Relaxed crystal structures

Mg2Cd4Ge3 (Immm), relaxed in r2SCAN+rVV10:
{"group": "Immm", "cell": {"a": 4.51, "b": 13.597, "c": 6.511}, "sites": [["Ge", "2a", 0, 0, 0], ["Ge", "4g", 0, 0.3391, 0], ["Mg", "4j", 0.5, 0, 0.2463], ["Cd", "8l", 0, 0.1692, 0.2465]]}

MgCdGe (F-43m), relaxed in r2SCAN+rVV10:
{"group": "F-43m", "cell": {"a": 6.389}, "sites": [["Ge", "4a", 0, 0, 0], ["Cd", "4c", 0.25, 0.25, 0.25], ["Mg", "4d", 0.75, 0.75, 0.75]]}

CdSnGeSb2 (Imma), relaxed in r2SCAN+rVV10:
{"group": "Imma", "cell": {"a": 4.457, "b": 4.465, "c": 32.225}, "sites": [["Ge", "4e", 0, 0.25, 0.0192], ["Sb", "4e", 0, 0.25, 0.4333], ["Cd", "4e", 0, 0.25, 0.618], ["Sb", "4e", 0, 0.25, 0.8298], ["Sn", "4e", 0, 0.25, 0.2234]]}

CdSnGe2Te4 (P4/mmm), relaxed in r2SCAN+rVV10:
{"group": "P4/mmm", "cell": {"a": 6.057, "c": 6.068}, "sites": [["Cd", "1a", 0, 0, 0], ["Sn", "1c", 0.5, 0.5, 0], ["Ge", "2e", 0, 0.5, 0.5], ["Te", "2f", 0, 0.5, 0], ["Te", "1b", 0, 0, 0.5], ["Te", "1d", 0.5, 0.5, 0.5]]}

CaCdSnGeTe4 (Pmmm), relaxed in r2SCAN+rVV10:
{"group": "Pmmm", "cell": {"a": 6.179, "b": 6.178, "c": 6.179}, "sites": [["Cd", "1a", 0, 0, 0], ["Sn", "1f", 0.5, 0.5, 0], ["Ge", "1g", 0, 0.5, 0.5], ["Ca", "1d", 0.5, 0, 0.5], ["Te", "1b", 0.5, 0, 0], ["Te", "1e", 0, 0.5, 0], ["Te", "1c", 0, 0, 0.5], ["Te", "1h", 0.5, 0.5, 0.5]]}

LiBiCdGeTe4 (Pmmm), relaxed in r2SCAN+rVV10:
{"group": "Pmmm", "cell": {"a": 6.112, "b": 6.098, "c": 6.053}, "sites": [["Cd", "1a", 0, 0, 0], ["Bi", "1f", 0.5, 0.5, 0], ["Ge", "1g", 0, 0.5, 0.5], ["Li", "1d", 0.5, 0, 0.5], ["Te", "1b", 0.5, 0, 0], ["Te", "1e", 0, 0.5, 0], ["Te", "1c", 0, 0, 0.5], ["Te", "1h", 0.5, 0.5, 0.5]]}

CdAu2GeTe4 (I-42m), relaxed in r2SCAN:
{"group": "I-42m", "cell": {"a": 6.369, "c": 12.475}, "sites": [["Cd", "2a", 0, 0, 0], ["Ge", "2b", 0, 0, 0.5], ["Au", "4d", 0, 0.5, 0.25], ["Te", "8i", 0.265, 0.265, 0.1279]]}

NaSrCd2GeBi (P21/m), relaxed in r2SCAN:
{"group": "P2_1/m", "cell": {"a": 7.989, "b": 4.745, "c": 8.531, "beta": 91.05}, "sites": [["Sr", "2e", 0.001, 0.25, 0.6926], ["Na", "2e", 0.5098, 0.25, 0.8065], ["Cd", "2e", 0.2059, 0.25, 0.0974], ["Cd", "2e", 0.6251, 0.25, 0.4489], ["Ge", "2e", 0.2648, 0.25, 0.41], ["Bi", "2e", 0.7733, 0.25, 0.107]]}

NaSrHgCdGeBi (P21/m), relaxed in r2SCAN:
{"group": "P2_1/m", "cell": {"a": 8.241, "b": 4.742, "c": 8.327, "beta": 90.62}, "sites": [["Sr", "2e", -0.0142, 0.25, 0.71], ["Na", "2e", 0.5039, 0.25, 0.8103], ["Hg", "2e", 0.2443, 0.25, 0.1051], ["Cd", "2e", 0.6198, 0.25, 0.4506], ["Ge", "2e", 0.2588, 0.25, 0.4242], ["Bi", "2e", 0.7672, 0.25, 0.1116]]}

NaCaCd2GeBi (P21/m), relaxed in r2SCAN:
{"group": "P2_1/m", "cell": {"a": 7.771, "b": 4.62, "c": 8.56, "beta": 91.02}, "sites": [["Ca", "2e", 0.0062, 0.25, 0.6784], ["Na", "2e", 0.5212, 0.25, 0.8111], ["Cd", "2e", 0.1765, 0.25, 0.0926], ["Cd", "2e", 0.6247, 0.25, 0.4542], ["Ge", "2e", 0.2529, 0.25, 0.403], ["Bi", "2e", 0.7708, 0.25, 0.1185]]}

NaBaCd2GeBi (P21/m), relaxed in r2SCAN+rVV10:
{"group": "P2_1/m", "cell": {"a": 8.214, "b": 4.818, "c": 8.381, "beta": 91.07}, "sites": [["Ba", "2e", 0.9918, 0.25, 0.7259], ["Na", "2e", 0.4833, 0.25, 0.7699], ["Cd", "2e", 0.3112, 0.25, 0.1134], ["Cd", "2e", 0.6347, 0.25, 0.4423], ["Ge", "2e", 0.2632, 0.25, 0.4272], ["Bi", "2e", 0.7447, 0.25, 0.0863]]}

NaSrCd2GeBi (P21/m), relaxed in r2SCAN+rVV10:
{"group": "P2_1/m", "cell": {"a": 7.95, "b": 4.771, "c": 8.496, "beta": 92.1}, "sites": [["Na", "2e", 0.0158, 0.25, 0.6703], ["Sr", "2e", 0.5079, 0.25, 0.7828], ["Cd", "2e", 0.1608, 0.25, 0.1116], ["Cd", "2e", 0.6798, 0.25, 0.4392], ["Ge", "2e", 0.3047, 0.25, 0.4046], ["Bi", "2e", 0.7802, 0.25, 0.0985]]}

NaSrCd2GeBi (P3m1), relaxed in r2SCAN+rVV10:
{"group": "P3m1", "cell": {"a": 4.766, "c": 8.026}, "sites": [["Sr", "1a", 0, 0, 0], ["Na", "1a", 0, 0, 0.4696], ["Cd", "1b", "1/3", "2/3", 0.2547], ["Ge", "1c", "2/3", "1/3", 0.2692], ["Cd", "1c", "2/3", "1/3", 0.6214], ["Bi", "1b", "1/3", "2/3", 0.7604]]}

NaSrCd2GeBi (P-3m1), relaxed in r2SCAN+rVV10:
{"group": "P-3m1", "cell": {"a": 4.758, "c": 16.084}, "sites": [["Sr", "1a", 0, 0, 0], ["Sr", "1b", 0, 0, 0.5], ["Na", "2c", 0, 0, 0.2339], ["Cd", "2d", "1/3", "2/3", 0.1315], ["Ge", "2d", "1/3", "2/3", 0.8736], ["Cd", "2d", "1/3", "2/3", 0.6942], ["Bi", "2d", "1/3", "2/3", 0.3735]]}
